Relaxed structures: amorphous Sn8Se51S41

A learned potential made each cell by melting and quenching, and DFT then relaxed it at 0 K.

A cell of the glass, with its volume free (41 S, 51 Se and 8 Sn atoms), relaxed in r2SCAN+rVV10:
100
Lattice="14.2406 0 0 0 14.2406 0 0 0 14.2406" pbc="T T T"
S 10.546 10.417 0.091
S 3.198 8.474 0.348
S 12.471 11.267 0.268
Sn 7.035 0.618 0.594
S 1.764 14.111 0.637
Sn 10.954 0.219 0.904
Se 13.124 1.673 1.021
S 1.694 3.733 1.184
Se 10.468 7.259 1.245
Se 7.527 12.434 1.34
Sn 10.607 4.69 1.381
Se 7.114 6.037 1.371
Se 2.21 10.184 1.362
S 12.588 7.784 1.681
Se 8.188 4.01 1.956
Se 12.11 12.412 2.085
S 9.164 1.132 2.165
S 3.842 11.268 2.403
S 5.888 1.727 2.541
S 2.756 3.14 2.812
Se 8.389 9.665 2.762
Sn 2.377 0.677 2.899
Se 12.367 3.955 3.133
Se 4.869 0.077 3.531
S 6.607 8.839 3.639
S 3.583 7.37 3.655
S 0.074 0.894 3.958
S 1.634 7.035 4.157
S 9.242 11.16 4.165
S 12.462 5.778 4.398
S 0.578 8.791 4.357
Se 7.14 6.811 4.474
Se 3.874 10.773 4.564
Se 7.397 12.303 4.662
S 10.475 8.141 5.037
Se 10.902 0.16 5.067
S 10.519 6.095 5.107
Se 2.125 12.141 5.37
S 12.479 12.924 5.616
Sn 4.853 6.73 5.731
S 14.124 14.143 5.726
S 3.591 4.629 6.011
Se 3.008 1.421 6.179
Se 0.438 9.479 6.446
Se 7.554 0.868 6.716
S 3.139 13.546 6.791
Se 13.373 3.439 6.94
Se 7.94 12.657 6.902
Sn 11.467 1.753 7.059
Se 10.656 8.939 7.087
Se 9.38 3.292 7.185
S 13.293 7.892 7.235
Se 8.256 9.645 7.284
Se 2.027 5.31 7.382
Se 4.069 8.555 7.388
Se 6.988 5.834 7.483
Sn 1.136 2.148 7.9
Se 10.168 5.36 8.057
S 7.145 1.21 8.868
S 11.28 0.415 9.137
S 5.464 8.283 9.102
S 5.195 0.823 9.206
Se 6.071 4.768 9.232
Se 12.593 10.739 9.167
Se 5.053 12.825 9.238
S 0.516 0.242 9.287
Se 2.378 3.946 9.288
S 2.129 10.48 9.442
S 8.488 9.909 9.48
Sn 13.418 8.311 9.737
S 8.485 11.887 9.958
Se 13.209 5.69 10.141
S 9.673 4.974 10.227
Se 1.725 8.509 10.34
S 11.837 1.868 10.398
Se 4.878 6.635 10.351
Se 9.321 7.01 10.823
Se 6.517 12.302 10.949
Se 14.034 1.372 11.003
S 2.304 11.803 11.035
Se 12.935 12.228 10.978
Se 0.678 5.72 11.774
Se 11.405 7.852 11.898
Se 10.333 9.978 12.234
Se 0.511 11.457 12.232
Se 8.407 1.307 12.678
S 3.639 4.368 12.69
Se 5.835 3.828 12.819
Se 10.019 13.862 12.809
Se 4.347 9.265 12.912
Se 5.012 0.32 13.087
Se 6.996 5.789 13.248
S 10.98 3.561 13.447
S 12.941 3.041 13.523
S 2.537 2.982 13.703
S 13.988 6.046 13.703
S 7.444 11.279 13.695
Se 6.564 9.283 13.789
Se 13.693 8.278 14.077
Se 3.521 13.071 14.06

A cell of the glass, with its volume free (41 S, 51 Se and 8 Sn atoms), relaxed in r2SCAN+rVV10:
100
Lattice="14.415 0 0 0 14.415 0 0 0 14.415" pbc="T T T"
S 13.024 2.726 0.159
Sn 7.82 0.565 0.306
Se 2.21 13.667 0.266
S 0.299 7.199 0.442
Sn 4.922 2.93 0.609
S 4.571 5.308 0.92
Se 13.86 11.167 0.918
S 1.877 7.965 1.427
Sn 4.487 13.699 1.414
S 4.945 9.372 1.552
S 12.024 14.199 1.585
Se 12.235 9.699 1.776
Se 10.134 10.785 1.917
Sn 8.005 6.296 2.202
Se 10.488 7.096 2.196
Se 10.656 1.303 2.47
S 4.947 1.416 2.483
S 5.931 10.766 2.6
Se 8.618 0.186 2.73
Se 0.684 11.899 2.825
Se 8.04 3.88 2.971
S 12.543 4.279 2.962
Se 1.214 1.424 3.15
Sn 4.243 5.802 3.269
S 4.615 12.181 3.332
Sn 13.769 14.041 3.288
Se 1.977 6.977 3.453
Se 6.248 7.331 3.844
Se 11.627 6.145 3.967
Se 9.709 11.325 4.159
Se 12.728 2.968 4.689
S 4.372 3.872 4.711
Se 0.617 2.596 5.108
Se 8.696 9.444 5.092
Sn 6.772 4.128 5.199
S 12.775 13.92 5.513
Se 6.359 0.435 5.623
Se 13.938 10.561 5.634
Se 10.819 8.595 5.909
Se 0.035 12.752 6.34
Se 7.787 2.125 6.418
Se 1.49 5.158 6.505
Se 6.813 6.333 6.505
S 3.218 10.497 6.544
S 13.937 5.798 6.612
Se 5.223 9.646 6.787
S 10.429 6.985 7.332
S 9.19 13.196 7.332
S 5.146 0.041 7.409
Se 3.494 1.519 7.407
S 13.445 9.602 7.571
S 6.375 11.199 7.869
S 10.455 0.191 7.979
S 0.736 8.525 7.967
Se 10.182 11.232 8.083
Se 4.252 3.515 8.311
Se 12.994 4.926 8.528
Se 2.263 10.016 8.495
S 7.207 5.774 8.734
Se 9.99 7.742 9.349
S 1.717 13.091 9.28
S 2.691 6.442 9.429
S 7.721 7.598 9.355
Se 1.037 0.799 9.485
Se 0.347 4.234 9.729
S 9.841 0.574 9.947
S 8.71 2.251 9.884
S 5.958 11.027 9.866
S 11.071 11.808 9.928
S 13.354 0.588 10.143
S 4.25 7.554 10.096
Se 10.148 3.934 10.189
Se 4.981 12.866 10.613
Se 3.859 3.191 10.679
S 12.835 7.283 10.667
S 2.8 12.502 10.913
Sn 0.838 6.769 11.127
S 14.374 10.195 11.138
S 5.516 4.435 11.416
Se 9.34 11.532 11.407
S 1.525 9.12 11.86
Se 9.233 5.014 12.036
Se 4.772 6.444 11.959
Se 13.351 0.017 12.262
Se 12.155 7.884 12.61
Se 12.777 10.257 12.609
Se 3.039 0.632 12.92
Se 9.886 0.455 13.227
Se 8.532 8.315 13.219
S 14.265 1.76 13.306
Se 10.234 12.524 13.304
Se 0.912 5.569 13.456
S 2.879 2.666 13.748
Se 12.181 4.569 13.705
Se 7.356 10.378 13.714
S 6.962 2.642 13.807
S 10.008 3.955 13.802
Se 5.096 9.914 13.755
Se 7.135 6.747 14.218
S 6.208 13.243 14.203

A cell of the glass, with its volume free (41 S, 51 Se and 8 Sn atoms), relaxed in r2SCAN+rVV10:
100
Lattice="14.3346 0 0 0 14.3346 0 0 0 14.3346" pbc="T T T"
S 10.249 10.851 0.181
Se 6.702 0.022 0.428
Se 13.699 0.224 0.497
S 4.085 2.502 0.587
Se 3.463 6.449 1.132
Se 8.293 5.035 1.18
Se 12.521 8.478 1.175
Se 3.027 0.747 1.34
Se 9.76 1.672 1.372
Se 9.156 9.699 1.631
S 5.472 11.417 1.877
Se 13.695 2.062 1.971
Se 13.79 10.301 2.022
S 6.387 7.576 2.155
S 4.437 8.152 2.203
S 6.851 12.801 2.201
S 10.857 8.354 2.527
Se 6.97 3.683 2.661
S 2.464 5.283 2.738
S 0.531 5.946 2.742
S 10.946 12.479 2.833
Se 3.531 11.906 2.873
S 1.177 9.177 2.996
Se 10.88 4.416 3.307
Sn 10.643 0.458 3.411
Se 2.518 1.325 3.575
S 0.457 7.597 4.018
Se 12.998 1.24 4.069
S 6.938 6.924 4.073
Sn 8.798 3.401 4.5
Se 0.513 12.635 4.535
Se 4.612 1.58 4.59
S 8.371 8.209 4.647
Sn 12.401 11.884 4.668
S 8.74 0.946 4.803
S 11.382 5.883 4.909
Se 3.912 10.609 4.871
Se 1.122 3.649 5.239
Se 6.906 9.91 5.218
S 5.126 13.957 5.518
Se 11.82 9.608 5.598
S 8.171 11.43 6.029
Se 3.497 6.258 6.169
Sn 1.747 11.107 6.16
S 11.575 13.57 6.252
S 12.317 4.864 6.404
Se 0.14 5.373 6.48
Se 1.628 1.964 6.844
Se 9.4 2.866 7.099
S 3.488 8.187 7.072
Se 1.341 8.877 7.385
Se 4.84 14.154 7.668
Se 12.75 10.052 7.764
S 6.773 1.037 7.903
Se 13.862 1.745 7.866
Se 8.656 10.384 7.981
S 1.987 12.671 8.043
Se 3.867 4.796 8.191
Sn 11.655 12.346 8.336
S 10.86 6.743 8.605
S 6.533 6.865 8.742
S 9.362 3.945 9.031
Se 5.444 10.457 9.235
Se 9.244 12.248 9.242
S 11.131 4.913 9.458
S 4.684 6.293 9.488
S 6.623 2.089 9.602
S 14.095 3.121 9.571
Se 13.192 13.628 9.93
S 9.963 7.929 10.03
Sn 1.874 11.3 10.036
S 3.691 9.698 10.307
Se 6.014 12.503 10.309
S 14.04 10.234 10.49
Se 9.847 0.733 10.721
Sn 7.906 6.707 10.771
Se 2.91 2.048 10.923
Se 0.597 1.961 11.24
Se 7.499 0.93 11.305
Se 12.822 11.841 11.448
S 8.397 9.879 11.781
S 3.368 3.989 11.921
Se 7.697 4.372 11.9
S 2.141 12.789 11.992
S 13.29 6.959 12.056
Se 11.538 2.872 12.354
S 5.985 11.836 12.443
Se 10.166 13.485 12.424
Se 2.328 8.301 12.607
Se 7.119 8.26 12.654
Se 10.368 9.573 12.686
S 11.805 6.288 13.261
S 1.337 11.556 13.458
Se 4.976 13.485 13.522
Se 0.676 6.971 13.58
Se 6.604 5.109 13.829
Sn 11.377 0.88 13.925
Se 2.546 3.805 13.937
S 2.631 10.079 13.946
Se 12.397 4.331 14.084

A cell of the glass, with its volume free (41 S, 51 Se and 8 Sn atoms), relaxed in r2SCAN+rVV10:
100
Lattice="14.4141 0 0 0 14.4141 0 0 0 14.4141" pbc="T T T"
Se 8.297 7.911 0.167
Se 12.137 1.616 0.262
S 11.667 7.487 0.557
S 2.094 9.105 0.92
S 3.948 1.734 1.119
S 9.88 6.646 1.068
S 3.852 12.013 1.106
Se 8.565 3.527 1.317
Se 9.421 13.883 1.43
S 5.122 5.841 1.593
Se 5.944 12.413 1.55
Se 2.805 5.674 1.695
S 7.9 9.265 1.911
Se 0.474 11.774 1.908
Se 5.765 9.052 2.402
Se 13.55 13.655 2.516
Se 11.251 10.395 2.566
S 12.191 3.743 2.736
Se 2.119 7.628 2.655
Sn 9.209 1.611 2.853
S 1.502 1.818 3.202
S 5.667 6.955 3.161
Se 12.994 9.071 3.37
S 5.346 13.233 3.612
Se 0.298 10.607 3.917
Se 11.466 2.05 4.025
S 12.68 5.262 3.97
Se 0.318 0.186 4.244
S 7.271 1.374 4.351
S 6.997 13.757 4.589
Se 3.075 2.121 4.681
Se 10.815 6.216 4.739
Sn 10.306 11.054 4.855
S 7.927 10.503 5.059
S 10.52 13.449 5.263
S 3.217 5.583 5.497
S 6.467 5.098 5.737
Se 8.041 8.383 5.692
Se 2.169 3.757 6.167
Se 0.274 7.898 6.23
Se 11.778 9.842 6.499
S 4.845 6.002 6.658
S 5.091 11.522 6.785
Se 10.822 5.246 6.862
Se 5.451 2.094 6.96
S 7.063 3.613 6.989
Se 2.341 8.502 7.147
Se 13.756 1.358 7.177
S 3.223 12.057 7.358
Sn 11.237 13.215 7.576
Se 13.811 13.432 7.561
S 14.017 6.276 7.677
S 8.005 0.158 7.791
Se 7.07 8.337 7.791
S 12.071 6.605 8.112
Se 10.607 10.855 8.344
Se 2.323 10.406 8.548
Se 6.515 11.515 8.504
Se 9.891 0.528 8.907
S 4.52 2.582 8.919
S 6.693 13.648 9.061
S 8.571 8.717 9.476
Sn 14.084 1.67 9.685
Se 2.795 5.562 9.664
S 14.053 4.086 10.136
Se 6.155 2.17 10.335
Se 12.408 8.932 10.265
Se 1.945 0.735 10.401
Se 7.141 4.296 10.413
Se 13.68 10.912 10.622
Se 2.532 7.757 10.704
S 1.603 4.221 10.841
S 7.916 7.364 10.833
S 12.218 0.785 10.966
S 9.807 12.205 11.029
Se 5.723 7.868 11.059
S 13.555 7.35 11.31
Sn 12.166 12.809 11.537
Se 1.198 13.242 11.539
Se 4.279 11.971 11.699
Se 10.514 4.66 12.073
Se 4.802 14.201 12.305
S 8.891 1.019 12.538
Se 9.477 10.564 12.532
S 6.205 11.126 12.513
S 6.773 4.791 12.587
Se 2.472 6.913 12.92
Se 4.685 4.328 12.958
Sn 12.383 6.079 13.09
Se 5.553 9.119 13.053
Se 13.825 2.735 13.477
S 0.922 13.851 13.648
Se 11.562 10.495 13.67
Sn 10.032 2.809 13.774
S 0.965 8.24 13.915
S 12.014 12.621 13.955
Se 5.497 2.331 14.12
Se 7.809 14.387 14.181
S 14.06 4.742 14.298
Sn 3.282 14.091 14.357

A cell of the glass, with its volume free (41 S, 51 Se and 8 Sn atoms), relaxed in r2SCAN+rVV10:
100
Lattice="14.2682 0 0 0 14.2682 0 0 0 14.2682" pbc="T T T"
S 4.595 4.62 0.205
Se 4.548 13.092 0.509
Se 9.629 0.624 0.58
S 1.489 1.349 0.731
Se 5.509 2.686 0.755
S 4.675 10.858 0.755
S 7.86 10.39 0.911
S 7.779 0.114 1.607
Se 7.832 6.546 1.652
Se 12.499 7.034 2.03
S 10.838 9.872 2.068
S 6.092 10.377 2.081
S 9.34 11.222 2.071
Se 12.163 2.939 2.168
Se 8.976 4.444 2.183
Se 1.542 4.902 2.228
Sn 13.957 1.114 2.33
Se 12.919 13.066 2.256
Sn 13.453 4.976 3.225
Se 7.593 1.418 3.401
Se 2.733 12.769 3.363
Se 14.179 9.753 3.503
Se 8.08 7.699 3.592
S 3.997 2.578 3.726
Sn 10.736 7.887 3.728
Sn 0.333 12.219 4.017
S 9.169 4.635 4.346
Se 1.7 8.661 4.544
Sn 2.265 4.24 4.636
Se 0.508 1.469 4.731
Sn 3.001 0.661 4.831
S 10.93 5.516 4.839
S 10.54 0.317 4.889
S 8.493 0.214 5.029
Se 5.896 5.376 4.979
S 7.236 11.063 5.114
S 11.272 2.137 5.438
S 14.261 4.938 5.517
Se 3.803 6.118 5.671
S 10.715 11.029 5.68
Se 6.217 9.254 5.857
S 4.721 13.461 5.933
Se 6.281 3.219 5.962
Se 11.191 8.909 6.069
Se 14.118 13.135 6.415
Se 8.794 11.495 6.628
Se 0.871 8.1 6.658
Se 2.986 2.702 6.886
S 4.356 9.837 6.887
Se 6.078 0.087 7.325
Se 8.227 3.447 7.273
Se 12.253 2.143 7.469
Se 8.603 7.504 7.619
Se 13.524 11.238 7.7
Se 1.252 10.031 7.963
Se 11.903 5.53 8.397
Se 6.611 6.537 8.429
Se 1.313 2.767 8.532
S 4.703 10.382 8.842
Se 10.371 13.874 8.833
S 11.182 3.418 8.856
Se 1.302 5.044 8.994
S 3.829 12.292 8.961
Se 10.193 6.824 9.244
S 5.153 13.695 9.372
Se 7.494 3.408 9.515
S 10.296 11.847 9.69
Se 8.206 11.109 9.792
Se 3.467 5.328 9.95
S 7.754 1.299 10.129
Se 0.571 13.012 10.074
S 6.346 7.731 10.297
S 12.71 8.903 10.386
S 9.732 0.897 10.521
S 0.347 8.253 10.687
Se 3.573 3.502 11.402
S 1.942 14.172 11.425
S 13.988 3.153 11.724
S 6.259 6.425 11.853
S 0.344 6.659 12.049
Se 7.821 11.062 12.107
Sn 13.684 11.965 12.119
Se 8.265 5.605 12.235
Se 3.312 8.79 12.203
Se 12.027 10.013 12.183
S 12.034 3.263 12.341
S 2.779 11.019 12.391
Se 11.443 6.731 12.567
S 7.292 13.146 12.66
S 5.254 13.276 12.693
Sn 0.368 1.082 12.876
Se 12.464 14.032 13.019
Se 6.769 2.188 13.074
S 9.426 7.265 13.19
S 2.91 4.144 13.406
Se 8.964 2.637 13.664
S 1.245 11.263 13.662
Se 11.941 4.803 13.927
S 0.512 7.517 13.863
Se 2.745 7.818 14.188

A cell of the glass, with its volume free (41 S, 51 Se and 8 Sn atoms), relaxed in r2SCAN+rVV10:
100
Lattice="14.2122 0 0 0 14.2122 0 0 0 14.2122" pbc="T T T"
S 13.777 4.74 0.099
S 11.16 14.201 0.196
S 6.005 5.842 0.438
Se 12.807 8.432 0.352
S 13.745 2.89 0.965
Se 3.501 8.326 0.956
Se 7.644 1.376 1.386
S 9.102 5.893 1.822
S 0.326 10.904 1.824
Sn 1.053 5.604 1.875
Se 1.42 0.1 2.144
S 5.872 2.521 2.057
Se 2.945 3.97 2.072
Se 5.157 6.99 2.073
S 1.718 7.958 2.153
Se 13.752 12.937 2.224
S 8.371 9.144 2.37
Se 10.525 13.851 2.362
Se 8.466 12.776 2.581
S 4.628 1.033 2.818
Se 10.618 3.023 2.975
Se 10.903 5.375 2.989
S 9.447 10.7 3.022
Se 3.578 11.926 3.045
Se 5.932 11.411 3.564
S 13.962 5.313 3.963
S 11.577 8.908 4.33
Sn 7.129 8.271 4.401
Se 8.909 2.522 4.468
S 1.394 2.53 4.685
S 4.659 1.222 4.848
S 7.277 5.809 4.754
S 4.724 8.874 4.75
Se 13.823 1.307 5.138
Se 2.526 11.925 5.053
S 1.55 9.813 5.247
S 1.067 4.447 5.285
S 3.571 7.256 5.349
Se 12.677 10.462 5.438
Se 6.515 0.26 5.554
Se 6.054 12.16 5.745
Se 10.355 7.816 5.804
Se 11.209 12.284 5.756
Se 10.342 1.37 6.026
S 8.592 9.093 6.211
Se 4.575 4.74 6.934
Se 6.615 5.889 6.875
S 1.475 9.249 7.13
Se 12.037 4.668 7.308
Se 3.157 7.627 7.438
Se 13.902 1.101 7.498
Se 9.75 5.189 7.691
S 13.268 6.448 7.863
Se 9.27 1.132 8.053
Se 2.828 2.065 8.114
Se 1.044 13.52 8.093
Sn 10.484 11.906 8.188
Se 5.097 2.74 8.289
Se 8.246 13.182 8.264
Se 6.392 9.921 8.536
Se 13.771 11.755 8.804
Se 4.612 13.164 8.805
Se 10.481 9.497 9.125
S 0.189 5.983 9.499
Se 4.682 11.015 9.735
S 9.337 4.822 9.835
S 12.125 12.837 9.785
Se 11.64 2.636 10.127
Sn 8.25 9.857 10.324
Se 5.536 0.466 10.368
Se 4.339 3.983 10.502
Se 10.989 6.088 10.691
Se 13.434 1.204 10.829
S 3.413 8.208 10.754
Se 0.016 9.12 10.811
S 10.046 1.334 10.938
Sn 3.056 1.461 10.855
S 13.726 6.989 11.192
Se 2.378 13.199 11.526
S 8.211 11.971 11.588
S 0.762 2.582 11.654
Se 7.533 7.972 11.875
Se 6.132 3.688 11.965
Se 1.984 9.439 12.013
S 4.282 6.973 12.057
S 2.94 5.383 12.344
S 9.328 2.17 12.652
Sn 9.808 7.198 12.703
S 0.559 13.442 12.72
S 3.529 1.719 13.469
S 8.229 11.34 13.536
Se 6.848 0.326 13.597
Sn 1.118 1.312 14.029
S 10.897 1.95 13.976
S 10.733 9.044 13.988
Sn 4.346 4.062 14.075
S 9.454 5.229 14.136
Se 6.202 10.868 14.144
Se 5.16 13.09 14.128
S 13.964 10.279 14.166
